Relaxed structures from a DFT study of Pb in place of Hf at the 180° domain wall on (010) in polar orthorhombic (Pca21) Hf0.5Zr0.5O2

They can include metastable forms and reference structures, such as a clean host or a free molecule. Learned potentials proposed many of the starting structures, and made any amorphous part.

The defect with the wall at one place (Hf27O112PbZr28), relaxed in r2SCAN+rVV10:
168
Lattice="5.0629 5.2509 0 -5.0629 5.2509 0 0.001 0.0001 35.2089" pbc="T T T"
O -1.265 1.375 0.234
O -3.812 6.507 0.236
O 1.251 6.506 0.237
O -1.265 6.626 0.234
Hf 0.028 2.805 1.164
Zr -2.504 5.075 1.169
Zr 2.558 5.075 1.169
Hf 0.028 8.056 1.164
O 1.909 3.27 2.114
O -0.614 4.56 2.142
O 1.909 8.521 2.114
O -0.614 9.811 2.142
O -0.602 1.934 2.89
O -3.147 5.898 2.914
O 1.916 5.898 2.914
O -0.602 7.184 2.89
Hf 0.047 0.173 3.865
Hf 0.047 5.424 3.865
Zr -2.485 7.704 3.858
Zr 2.578 7.704 3.857
O -1.213 3.862 4.818
O -3.759 4.009 4.815
O 1.304 4.009 4.815
O -1.213 9.113 4.817
O 1.304 1.384 5.24
O -1.212 6.488 5.237
O 3.851 6.488 5.237
O 1.304 6.635 5.239
Hf 0.046 2.798 6.188
Zr -2.486 5.078 6.195
Zr 2.577 5.078 6.195
Hf 0.046 8.049 6.189
O -3.148 3.272 7.14
O 1.915 3.272 7.14
O -0.604 4.558 7.165
O -0.604 9.808 7.165
O -0.615 1.934 7.913
O -3.156 5.893 7.941
O 1.907 5.893 7.941
O -0.615 7.185 7.913
Hf 0.026 0.178 8.889
Hf 0.026 5.429 8.889
Zr -2.507 7.699 8.883
Zr 2.556 7.699 8.883
O 1.248 3.879 9.818
O -1.267 3.998 9.821
O 3.796 3.998 9.821
O 1.248 9.13 9.818
O 1.277 1.372 10.267
O -1.238 6.504 10.269
O 3.824 6.504 10.269
O 1.277 6.623 10.267
Hf -0.016 2.803 11.197
Zr -2.546 5.073 11.202
Zr 2.516 5.073 11.202
Hf -0.016 8.054 11.197
O -1.895 3.269 12.149
O -1.895 8.52 12.149
O 0.628 4.556 12.177
O 0.628 9.807 12.178
O 0.614 1.93 12.921
O -1.905 5.897 12.946
O 3.158 5.898 12.946
O 0.614 7.181 12.921
Hf -0.04 0.17 13.897
Hf -0.04 5.42 13.898
Zr -2.571 7.704 13.891
Zr 2.491 7.703 13.89
O 1.218 3.856 14.858
O -1.299 4.012 14.857
O 3.765 4.013 14.855
O 1.218 9.106 14.859
O -1.298 1.389 15.27
O -3.844 6.478 15.267
O 1.219 6.478 15.267
O -1.298 6.64 15.268
Hf -0.037 2.79 16.226
Zr -2.57 5.079 16.233
Zr 2.496 5.081 16.234
Hf -0.037 8.043 16.226
O -1.879 3.287 17.202
O 0.643 4.535 17.225
O -1.881 8.537 17.195
O 0.643 9.786 17.23
O 0.637 1.909 17.927
O 0.641 7.163 17.928
O -1.877 5.913 17.952
O 3.181 5.909 17.961
Hf -0.037 0.16 18.935
Hf -0.039 5.417 18.919
Zr -2.574 7.704 18.915
Zr 2.491 7.705 18.923
O 1.213 3.851 19.889
O -1.298 4.016 19.887
O 3.762 4.006 19.888
O 1.22 9.099 19.901
O -1.302 1.386 20.307
O -3.841 6.477 20.286
O 1.21 6.475 20.294
O -1.303 6.64 20.294
Hf -0.045 2.798 21.251
Zr -2.548 5.09 21.27
Zr 2.477 5.069 21.259
Hf -0.046 8.027 21.263
O -1.87 3.295 22.247
O 0.663 9.782 22.204
O 0.622 4.548 22.253
O -1.865 8.556 22.253
O 0.675 1.963 22.954
O -1.877 5.917 23
O 3.056 5.929 22.993
O 0.61 7.194 22.994
Pb -0.07 0.167 23.948
Hf -0.025 5.419 23.978
Zr -2.55 7.708 23.979
Zr 2.478 7.735 23.975
O 1.228 3.86 24.953
O -1.288 4.034 24.954
O 3.761 3.999 24.986
O 1.247 9.056 25.016
O -1.329 1.423 25.379
O -3.822 6.512 25.386
O 1.208 6.468 25.36
O -1.293 6.644 25.356
Hf -0.027 2.807 26.328
Zr -2.559 5.086 26.34
Zr 2.482 5.099 26.35
Hf -0.031 8.027 26.35
O -1.862 3.297 27.313
O 0.647 4.545 27.335
O -1.881 8.542 27.302
O 0.648 9.79 27.34
O 0.645 1.921 28.038
O 0.662 7.16 28.043
O -1.863 5.923 28.058
O 3.189 5.917 28.068
Hf -0.028 0.172 29.031
Hf -0.028 5.421 29.043
Zr -2.564 7.71 29.026
Zr 2.508 7.713 29.031
O 1.226 3.859 29.997
O -1.29 4.021 29.998
O 3.773 4.019 29.991
O 1.228 9.108 29.999
O -1.29 1.393 30.41
O -3.836 6.486 30.404
O 1.226 6.486 30.41
O -1.291 6.642 30.406
Hf -0.032 2.799 31.367
Zr -2.566 5.083 31.373
Zr 2.501 5.082 31.371
Hf -0.033 8.05 31.364
O -1.898 3.276 32.319
O 0.621 4.559 32.343
O -1.899 8.526 32.317
O 0.619 9.811 32.343
O 0.633 1.934 33.087
O -1.89 5.898 33.115
O 3.173 5.898 33.115
O 0.631 7.186 33.088
Hf -0.012 0.18 34.066
Hf -0.012 5.431 34.065
Zr -2.542 7.702 34.059
Zr 2.52 7.702 34.059
O -1.235 3.882 34.994
O -3.783 4 34.997
O 1.281 4 34.997
O -1.235 9.133 34.994

The defect with the wall at one place (Hf27O112PbZr28), relaxed in r2SCAN+rVV10:
168
Lattice="5.0629 5.2509 0 -5.0629 5.2509 0 0.001 0.0001 35.2089" pbc="T T T"
O -1.216 1.371 0.217
O -3.763 6.504 0.22
O 1.3 6.504 0.22
O -1.216 6.622 0.217
Hf 0.078 2.802 1.147
Hf 0.078 8.053 1.147
Zr -2.455 5.072 1.152
Zr 2.608 5.072 1.152
O -3.107 3.268 2.099
O 1.956 3.268 2.099
O -0.566 4.556 2.127
O -0.566 9.806 2.127
O -0.552 1.929 2.871
O -3.096 5.897 2.896
O 1.967 5.896 2.896
O -0.552 7.18 2.871
Hf 0.102 0.169 3.846
Hf 0.102 5.419 3.848
Zr -2.429 7.702 3.84
Zr 2.633 7.703 3.84
O -1.157 3.854 4.807
O -3.704 4.012 4.804
O 1.36 4.011 4.806
O -1.156 9.105 4.808
O -1.157 1.226 5.216
O -1.157 6.477 5.216
O -3.703 6.639 5.219
O 1.359 6.639 5.218
Hf 0.099 2.789 6.175
Zr -2.434 5.08 6.183
Zr 2.631 5.078 6.182
Hf 0.099 8.042 6.175
O -3.121 3.285 7.144
O 1.94 3.286 7.151
O -0.581 4.534 7.174
O -0.581 9.785 7.179
O -0.575 1.907 7.875
O -3.119 5.909 7.909
O 1.939 5.912 7.9
O -0.579 7.162 7.877
Hf 0.099 0.159 8.883
Hf 0.101 5.416 8.867
Zr -2.429 7.705 8.871
Zr 2.636 7.703 8.863
O -1.151 3.849 9.837
O -3.7 4.005 9.836
O 1.361 4.016 9.836
O -1.157 9.098 9.849
O -1.16 1.225 10.234
O -1.147 6.474 10.242
O 1.365 6.64 10.242
O -3.699 6.637 10.254
Hf 0.107 2.797 11.2
Zr -2.415 5.069 11.206
Zr 2.61 5.089 11.218
Hf 0.109 8.026 11.211
O -3.135 3.305 12.201
O 1.932 3.295 12.195
O -0.56 4.547 12.201
O -0.601 9.78 12.153
O -0.614 1.962 12.901
O -2.996 5.929 12.939
O 1.939 5.916 12.947
O -0.548 7.192 12.941
Pb 0.133 0.166 13.896
Hf 0.088 5.418 13.926
Zr -2.416 7.734 13.922
Zr 2.613 7.707 13.927
O -1.165 3.859 14.901
O -3.698 3.998 14.934
O 1.351 4.033 14.902
O -1.184 9.054 14.965
O -1.177 1.259 15.334
O -1.145 6.467 15.308
O 1.356 6.643 15.305
O -3.672 6.673 15.327
Hf 0.09 2.805 16.277
Zr -2.419 5.098 16.299
Zr 2.622 5.085 16.288
Hf 0.094 8.026 16.299
O -3.12 3.29 17.251
O 1.925 3.296 17.262
O -0.584 4.544 17.284
O -0.586 9.789 17.289
O -0.583 1.92 17.986
O -3.127 5.916 18.016
O 1.925 5.922 18.007
O -0.599 7.159 17.992
Hf 0.091 0.17 18.98
Hf 0.091 5.42 18.992
Zr -2.445 7.713 18.98
Zr 2.627 7.709 18.975
O -1.163 3.858 19.946
O -3.71 4.017 19.941
O 1.353 4.02 19.948
O -1.165 9.106 19.948
O -1.163 1.234 20.353
O -1.163 6.485 20.36
O -3.71 6.643 20.359
O 1.354 6.641 20.355
Hf 0.095 2.798 21.316
Zr -2.438 5.081 21.321
Zr 2.629 5.082 21.323
Hf 0.096 8.049 21.314
O -3.101 3.274 22.267
O 1.961 3.275 22.269
O -0.559 4.558 22.293
O -0.556 9.809 22.293
O -0.571 1.933 23.036
O -0.569 7.185 23.037
O -3.11 5.897 23.065
O 1.952 5.897 23.065
Hf 0.075 0.179 24.016
Hf 0.075 5.43 24.015
Zr -2.458 7.701 24.01
Zr 2.604 7.701 24.009
O 1.298 3.881 24.945
O -1.218 3.999 24.947
O 3.845 3.999 24.948
O 1.298 9.132 24.944
O -1.189 1.255 25.395
O -1.189 6.505 25.396
O -3.736 6.625 25.393
O 1.327 6.625 25.393
Hf 0.034 2.805 26.323
Zr -2.496 5.074 26.329
Zr 2.566 5.075 26.329
Hf 0.033 8.055 26.323
O -1.846 3.269 27.273
O -4.387 4.559 27.301
O 0.676 4.559 27.302
O -1.846 8.52 27.273
O 0.665 1.933 28.049
O 0.665 7.184 28.049
O -1.854 5.897 28.074
O 3.209 5.898 28.074
Hf 0.015 0.173 29.024
Hf 0.015 5.423 29.024
Zr -2.516 7.703 29.017
Zr 2.547 7.703 29.017
O 1.275 3.862 29.977
O -1.242 4.009 29.975
O 3.821 4.009 29.975
O 1.275 9.113 29.977
O -1.242 1.383 30.399
O -3.789 6.487 30.396
O 1.274 6.487 30.397
O -1.242 6.634 30.399
Hf 0.016 2.797 31.348
Hf 0.016 8.048 31.348
Zr -2.515 5.078 31.355
Zr 2.548 5.078 31.355
O -1.852 3.272 32.3
O 0.666 4.557 32.325
O -1.852 8.523 32.3
O 0.666 9.808 32.325
O 0.678 1.933 33.072
O -1.844 5.893 33.1
O 3.218 5.893 33.1
O 0.677 7.184 33.072
Hf 0.036 0.177 34.049
Hf 0.036 5.428 34.049
Zr -2.494 7.698 34.043
Zr 2.569 7.698 34.043
O -1.186 3.878 34.977
O -3.733 3.997 34.98
O 1.33 3.997 34.98
O -1.186 9.129 34.977

The defect with the wall at one place (Hf27O112PbZr28), relaxed in r2SCAN+rVV10:
168
Lattice="5.0629 5.2509 0 -5.0629 5.2509 0 0.001 0.0001 35.2089" pbc="T T T"
O -1.267 1.372 0.227
O -3.814 6.504 0.23
O 1.249 6.504 0.23
O -1.267 6.623 0.227
Hf 0.026 2.802 1.157
Zr -2.507 5.073 1.163
Zr 2.556 5.073 1.163
Hf 0.026 8.054 1.157
O 1.906 3.267 2.107
O -0.616 4.558 2.135
O 1.906 8.518 2.107
O -0.616 9.809 2.135
O -0.604 1.931 2.884
O -3.149 5.896 2.908
O 1.914 5.896 2.908
O -0.604 7.182 2.884
Hf 0.045 0.171 3.858
Hf 0.045 5.422 3.858
Zr -2.487 7.702 3.851
Zr 2.576 7.702 3.851
O -1.215 3.86 4.811
O -3.761 4.007 4.809
O 1.301 4.007 4.809
O -1.215 9.111 4.811
O 1.302 1.382 5.233
O -1.214 6.485 5.231
O 3.849 6.486 5.231
O 1.302 6.633 5.233
Hf 0.044 2.796 6.182
Zr -2.488 5.076 6.189
Zr 2.575 5.076 6.189
Hf 0.044 8.046 6.182
O -3.15 3.27 7.134
O 1.913 3.27 7.134
O -0.606 4.555 7.159
O -0.606 9.807 7.158
O -0.618 1.932 7.907
O -3.158 5.891 7.935
O 1.905 5.891 7.935
O -0.617 7.183 7.907
Hf 0.024 0.176 8.883
Hf 0.024 5.426 8.884
Zr -2.509 7.696 8.878
Zr 2.553 7.696 8.877
O 1.246 3.877 9.812
O -1.27 3.995 9.815
O 3.794 3.996 9.813
O 1.246 9.128 9.812
O 1.274 1.369 10.261
O -1.241 6.501 10.263
O 3.822 6.502 10.264
O 1.275 6.621 10.261
Hf -0.019 2.799 11.191
Zr -2.55 5.069 11.195
Zr 2.516 5.071 11.197
Hf -0.019 8.053 11.19
O -1.898 3.265 12.144
O -1.9 8.515 12.137
O 0.625 4.554 12.169
O 0.625 9.804 12.174
O 0.608 1.926 12.914
O -1.904 5.895 12.937
O 3.153 5.892 12.946
O 0.612 7.18 12.915
Hf -0.039 0.163 13.9
Hf -0.041 5.42 13.884
Zr -2.575 7.699 13.88
Zr 2.489 7.7 13.887
O 1.215 3.856 14.846
O -1.297 4.008 14.844
O 3.763 3.998 14.845
O 1.221 9.105 14.858
O -1.299 1.38 15.274
O -3.839 6.48 15.253
O 1.212 6.479 15.261
O -1.301 6.634 15.262
Hf -0.043 2.798 16.212
Zr -2.546 5.087 16.23
Zr 2.479 5.067 16.218
Hf -0.045 8.027 16.223
O -1.872 3.293 17.206
O 0.62 4.547 17.211
O -1.866 8.555 17.212
O 0.661 9.782 17.163
O 0.672 1.963 17.916
O -1.88 5.914 17.962
O 3.052 5.927 17.955
O 0.606 7.194 17.956
Pb -0.073 0.166 18.909
Hf -0.028 5.418 18.938
Zr -2.552 7.706 18.939
Zr 2.476 7.733 18.935
O 1.227 3.858 19.913
O -1.29 4.032 19.914
O 3.759 3.998 19.947
O 1.245 9.054 19.977
O -1.33 1.423 20.339
O -3.824 6.509 20.346
O 1.206 6.466 20.32
O -1.294 6.643 20.317
Hf -0.028 2.804 21.288
Zr -2.56 5.084 21.3
Zr 2.481 5.097 21.311
Hf -0.032 8.025 21.311
O -1.86 3.297 22.276
O 0.649 4.541 22.298
O -1.878 8.542 22.265
O 0.651 9.786 22.303
O 0.646 1.917 22.995
O -1.862 5.922 23.016
O 3.19 5.916 23.026
O 0.663 7.156 23.001
Hf -0.032 0.168 23.991
Hf -0.032 5.418 24.003
Zr -2.568 7.709 23.985
Zr 2.505 7.713 23.991
O 1.222 3.852 24.964
O -1.293 4.024 24.966
O 3.77 4.021 24.959
O 1.224 9.1 24.966
O -1.293 1.398 25.367
O -3.839 6.476 25.36
O 1.223 6.476 25.367
O -1.294 6.647 25.362
Hf -0.031 2.792 26.331
Zr -2.566 5.084 26.338
Zr 2.501 5.084 26.336
Hf -0.032 8.043 26.329
O -1.871 3.29 27.305
O 0.65 4.537 27.33
O -1.872 8.54 27.302
O 0.648 9.789 27.33
O 0.651 1.911 28.029
O 0.649 7.164 28.031
O -1.87 5.916 28.056
O 3.193 5.915 28.056
Hf -0.03 0.168 29.03
Hf -0.03 5.419 29.029
Zr -2.562 7.708 29.022
Zr 2.5 7.708 29.022
O 1.225 3.854 29.991
O -1.292 4.017 29.988
O 3.771 4.017 29.988
O 1.225 9.105 29.991
O -1.293 1.389 30.401
O -3.839 6.482 30.399
O 1.223 6.482 30.399
O -1.293 6.64 30.401
Hf -0.035 2.796 31.358
Zr -2.566 5.079 31.365
Zr 2.496 5.079 31.365
Hf -0.035 8.047 31.358
O -1.901 3.273 32.311
O 0.618 4.556 32.336
O -1.901 8.524 32.311
O 0.618 9.807 32.336
O 0.63 1.931 33.08
O -1.892 5.895 33.108
O 3.171 5.895 33.108
O 0.63 7.182 33.08
Hf -0.014 0.177 34.059
Hf -0.014 5.428 34.059
Zr -2.544 7.699 34.053
Zr 2.519 7.699 34.053
O -1.237 3.879 34.988
O -3.785 3.997 34.99
O 1.278 3.997 34.991
O -1.237 9.13 34.988

The defect with the wall at one place (Hf27O112PbZr28), relaxed in r2SCAN+rVV10:
168
Lattice="5.0629 5.2509 0 -5.0629 5.2509 0 0.001 0.0001 35.2089" pbc="T T T"
O -1.268 1.371 0.227
O -3.815 6.504 0.23
O 1.248 6.504 0.23
O -1.268 6.622 0.227
Hf 0.025 2.802 1.158
Zr -2.508 5.072 1.163
Zr 2.555 5.072 1.163
Hf 0.025 8.053 1.158
O 1.903 3.268 2.11
O -0.619 4.555 2.138
O 1.903 8.519 2.11
O -0.619 9.806 2.138
O -0.606 1.929 2.882
O -3.15 5.896 2.907
O 1.912 5.896 2.907
O -0.606 7.18 2.882
Hf 0.046 0.169 3.858
Hf 0.046 5.42 3.858
Zr -2.485 7.702 3.851
Zr 2.578 7.702 3.851
O -1.213 3.855 4.818
O -3.759 4.011 4.816
O 1.303 4.011 4.816
O -1.213 9.106 4.818
O 1.303 1.388 5.23
O -1.213 6.477 5.227
O 3.85 6.478 5.227
O 1.304 6.639 5.23
Hf 0.042 2.79 6.186
Zr -2.489 5.079 6.193
Zr 2.573 5.079 6.193
Hf 0.042 8.041 6.187
O 1.885 3.284 7.158
O -0.635 4.536 7.185
O 1.885 8.536 7.159
O -0.635 9.787 7.185
O -0.635 1.91 7.889
O -3.178 5.91 7.915
O 1.885 5.909 7.916
O -0.635 7.162 7.89
Hf 0.041 0.165 8.886
Hf 0.041 5.415 8.887
Zr -2.49 7.703 8.879
Zr 2.573 7.703 8.879
O -1.215 3.849 9.847
O -3.762 4.012 9.845
O 1.301 4.012 9.845
O -1.215 9.103 9.847
O 1.302 1.385 10.257
O -1.214 6.478 10.255
O 3.849 6.478 10.256
O 1.303 6.635 10.259
Hf 0.043 2.789 11.216
Zr -2.488 5.075 11.22
Zr 2.577 5.075 11.222
Hf 0.045 8.045 11.214
O 1.907 3.269 12.166
O -0.609 4.551 12.19
O 1.91 8.519 12.17
O -0.609 9.803 12.196
O -0.622 1.926 12.942
O -0.623 7.176 12.932
O -3.163 5.889 12.962
O 1.9 5.891 12.965
Hf 0.025 0.17 13.925
Hf 0.022 5.426 13.907
Zr -2.513 7.695 13.904
Zr 2.551 7.695 13.912
O 1.241 3.878 14.839
O -1.27 3.994 14.843
O 3.791 3.985 14.845
O 1.249 9.127 14.85
O 1.279 1.376 15.286
O -1.241 6.502 15.291
O 3.821 6.496 15.308
O 1.269 6.62 15.292
Hf -0.025 2.806 16.214
Zr -2.527 5.075 16.235
Zr 2.496 5.061 16.222
Hf -0.029 8.036 16.225
O 0.643 9.807 17.14
O -1.892 3.272 17.187
O 0.6 4.567 17.194
O -1.887 8.537 17.194
O 0.642 1.985 17.947
O -1.905 5.9 17.985
O 3.018 5.908 17.982
O 0.579 7.215 17.979
Pb -0.074 0.168 18.91
Hf -0.027 5.424 18.942
Zr -2.553 7.702 18.944
Zr 2.477 7.73 18.941
O 1.23 3.868 19.912
O -1.286 4.027 19.911
O 3.762 3.992 19.943
O 1.247 9.062 19.973
O -1.327 1.418 20.346
O 1.21 6.474 20.327
O -1.291 6.639 20.323
O -3.82 6.515 20.353
Hf -0.025 2.807 21.288
Zr -2.557 5.085 21.3
Zr 2.484 5.098 21.311
Hf -0.029 8.028 21.311
O -1.861 3.297 22.274
O 0.648 4.544 22.297
O -1.879 8.542 22.263
O 0.65 9.789 22.302
O 0.643 1.92 22.999
O -1.865 5.921 23.019
O 3.187 5.916 23.03
O 0.659 7.16 23.005
Hf -0.031 0.17 23.991
Hf -0.032 5.419 24.004
Zr -2.567 7.71 23.986
Zr 2.505 7.713 23.992
O 1.223 3.853 24.964
O -1.293 4.025 24.966
O 3.77 4.022 24.959
O 1.225 9.102 24.966
O -1.292 1.399 25.368
O -3.839 6.478 25.361
O 1.224 6.478 25.368
O -1.293 6.648 25.364
Hf -0.031 2.794 26.331
Zr -2.566 5.085 26.338
Zr 2.502 5.085 26.336
Hf -0.032 8.044 26.329
O -1.871 3.291 27.305
O 0.65 4.539 27.331
O -1.872 8.541 27.303
O 0.648 9.79 27.33
O 0.651 1.912 28.03
O 0.648 7.165 28.031
O -1.87 5.916 28.057
O 3.192 5.916 28.057
Hf -0.031 0.168 29.03
Hf -0.03 5.419 29.029
Zr -2.562 7.709 29.022
Zr 2.5 7.708 29.022
O 1.224 3.854 29.991
O -1.292 4.018 29.989
O 3.771 4.017 29.988
O 1.224 9.106 29.991
O -1.293 1.389 30.401
O -3.84 6.483 30.399
O 1.223 6.482 30.399
O -1.293 6.64 30.401
Hf -0.035 2.797 31.358
Zr -2.567 5.08 31.365
Zr 2.496 5.079 31.365
Hf -0.035 8.047 31.359
O -1.901 3.273 32.311
O 0.618 4.556 32.336
O -1.901 8.524 32.312
O 0.618 9.807 32.336
O 0.63 1.932 33.08
O -1.892 5.895 33.108
O 3.17 5.895 33.108
O 0.63 7.182 33.08
Hf -0.015 0.177 34.059
Hf -0.015 5.428 34.059
Zr -2.545 7.699 34.053
Zr 2.518 7.699 34.053
O -1.238 3.879 34.988
O -3.785 3.997 34.991
O 1.278 3.997 34.991
O -1.238 9.13 34.988

The defect with the wall at one place (Hf27O112PbZr28), relaxed in r2SCAN+rVV10:
168
Lattice="5.0629 5.2509 0 -5.0629 5.2509 0 0.001 0.0001 35.2089" pbc="T T T"
O -1.216 1.371 0.222
O -3.763 6.503 0.225
O 1.3 6.503 0.225
O -1.216 6.622 0.222
Hf 0.078 2.802 1.152
Zr -2.455 5.072 1.158
Zr 2.608 5.072 1.158
Hf 0.078 8.053 1.152
O -3.107 3.268 2.104
O 1.955 3.268 2.104
O -0.567 4.555 2.132
O -0.567 9.806 2.132
O -0.554 1.929 2.875
O -3.098 5.896 2.9
O 1.965 5.896 2.9
O -0.554 7.18 2.875
Zr -2.431 7.702 3.845
Zr 2.632 7.702 3.845
Hf 0.1 0.169 3.852
Hf 0.1 5.42 3.852
O -1.158 3.854 4.812
O -3.705 4.012 4.81
O 1.358 4.012 4.81
O -1.158 9.105 4.812
O -1.159 1.226 5.22
O -1.159 6.477 5.22
O -3.705 6.64 5.222
O 1.358 6.64 5.222
Hf 0.096 2.791 6.18
Zr -2.434 5.079 6.187
Zr 2.628 5.08 6.187
Hf 0.097 8.041 6.18
O -3.126 3.287 7.154
O 1.937 3.287 7.154
O -0.584 4.534 7.181
O -0.584 9.785 7.18
O -0.582 1.91 7.88
O -3.125 5.912 7.906
O 1.938 5.912 7.906
O -0.582 7.16 7.88
Hf 0.099 0.164 8.878
Hf 0.099 5.415 8.88
Zr -2.432 7.705 8.872
Zr 2.631 7.706 8.872
O -1.156 3.848 9.847
O -3.703 4.019 9.843
O 1.361 4.018 9.845
O -1.155 9.098 9.847
O -1.155 1.221 10.245
O -1.155 6.472 10.246
O -3.702 6.644 10.248
O 1.361 6.644 10.246
Hf 0.1 2.788 11.213
Zr -2.433 5.081 11.22
Zr 2.633 5.079 11.219
Hf 0.101 8.041 11.212
O -3.119 3.284 12.18
O 1.942 3.285 12.186
O -0.582 4.534 12.211
O -0.579 9.786 12.214
O -0.579 1.908 12.912
O -3.124 5.909 12.945
O 1.935 5.913 12.937
O -0.583 7.161 12.912
Hf 0.094 0.161 13.921
Hf 0.095 5.418 13.906
Zr -2.435 7.703 13.909
Zr 2.631 7.704 13.901
O -1.157 3.854 14.872
O -3.704 4.001 14.867
O 1.355 4.011 14.867
O -1.163 9.102 14.875
O -1.165 1.235 15.276
O -1.153 6.482 15.283
O -3.704 6.629 15.297
O 1.361 6.633 15.283
Hf 0.105 2.801 16.237
Zr -2.418 5.065 16.244
Zr 2.611 5.084 16.25
Hf 0.107 8.031 16.245
O -0.566 9.807 17.15
O -3.112 3.289 17.218
O 1.962 3.278 17.206
O -0.534 4.57 17.215
O -0.59 1.993 17.969
O -2.994 5.91 18.003
O 1.952 5.895 18.004
O -0.542 7.214 17.997
Pb 0.116 0.16 18.937
Hf 0.061 5.432 18.966
Zr -2.444 7.733 18.962
Zr 2.596 7.683 18.964
O 1.293 3.889 19.905
O -1.221 4.011 19.909
O 3.83 3.985 19.946
O 1.318 9.08 19.945
O -1.221 1.293 20.396
O -1.192 6.515 20.36
O -3.719 6.642 20.363
O 1.312 6.602 20.353
Hf 0.031 2.816 21.291
Zr -2.487 5.078 21.306
Zr 2.555 5.09 21.311
Hf 0.029 8.038 21.312
O -1.838 3.28 22.256
O -4.383 4.559 22.276
O 0.674 4.564 22.28
O -1.846 8.524 22.253
O 0.666 1.935 23.017
O -1.844 5.905 23.045
O 0.676 7.18 23.029
O 3.205 5.899 23.058
Hf 0.014 0.172 23.992
Hf 0.016 5.423 24.007
Zr -2.521 7.707 23.992
Zr 2.55 7.708 23.997
O 1.272 3.859 24.96
O -1.244 4.017 24.961
O 3.82 4.015 24.957
O 1.273 9.11 24.96
O -1.241 1.393 25.374
O -3.789 6.481 25.365
O 1.275 6.483 25.374
O -1.243 6.643 25.371
Hf 0.019 2.795 26.33
Zr -2.515 5.084 26.336
Zr 2.552 5.083 26.335
Hf 0.019 8.046 26.328
O -1.824 3.29 27.301
O -4.367 4.54 27.326
O 0.697 4.54 27.327
O -1.824 8.54 27.3
O 0.697 1.913 28.03
O 0.695 7.167 28.032
O -1.824 5.914 28.057
O 3.239 5.914 28.057
Hf 0.019 0.169 29.028
Hf 0.019 5.42 29.027
Zr -2.512 7.707 29.021
Zr 2.55 7.708 29.021
O 1.274 3.855 29.987
O -1.242 4.017 29.985
O 3.821 4.016 29.985
O 1.274 9.106 29.988
O -1.243 1.389 30.399
O -3.789 6.483 30.397
O 1.274 6.482 30.397
O -1.243 6.639 30.399
Hf 0.015 2.797 31.355
Zr -2.516 5.079 31.362
Zr 2.546 5.079 31.362
Hf 0.015 8.047 31.356
O -1.85 3.272 32.308
O 0.669 4.556 32.332
O -1.85 8.523 32.308
O 0.669 9.807 32.333
O 0.682 1.931 33.075
O -1.84 5.894 33.104
O 3.222 5.895 33.104
O 0.681 7.182 33.076
Zr -2.493 7.698 34.049
Zr 2.57 7.698 34.049
Hf 0.037 0.177 34.055
Hf 0.037 5.428 34.055
O -1.185 3.878 34.983
O -3.733 3.997 34.986
O 1.33 3.996 34.986
O -1.185 9.129 34.983
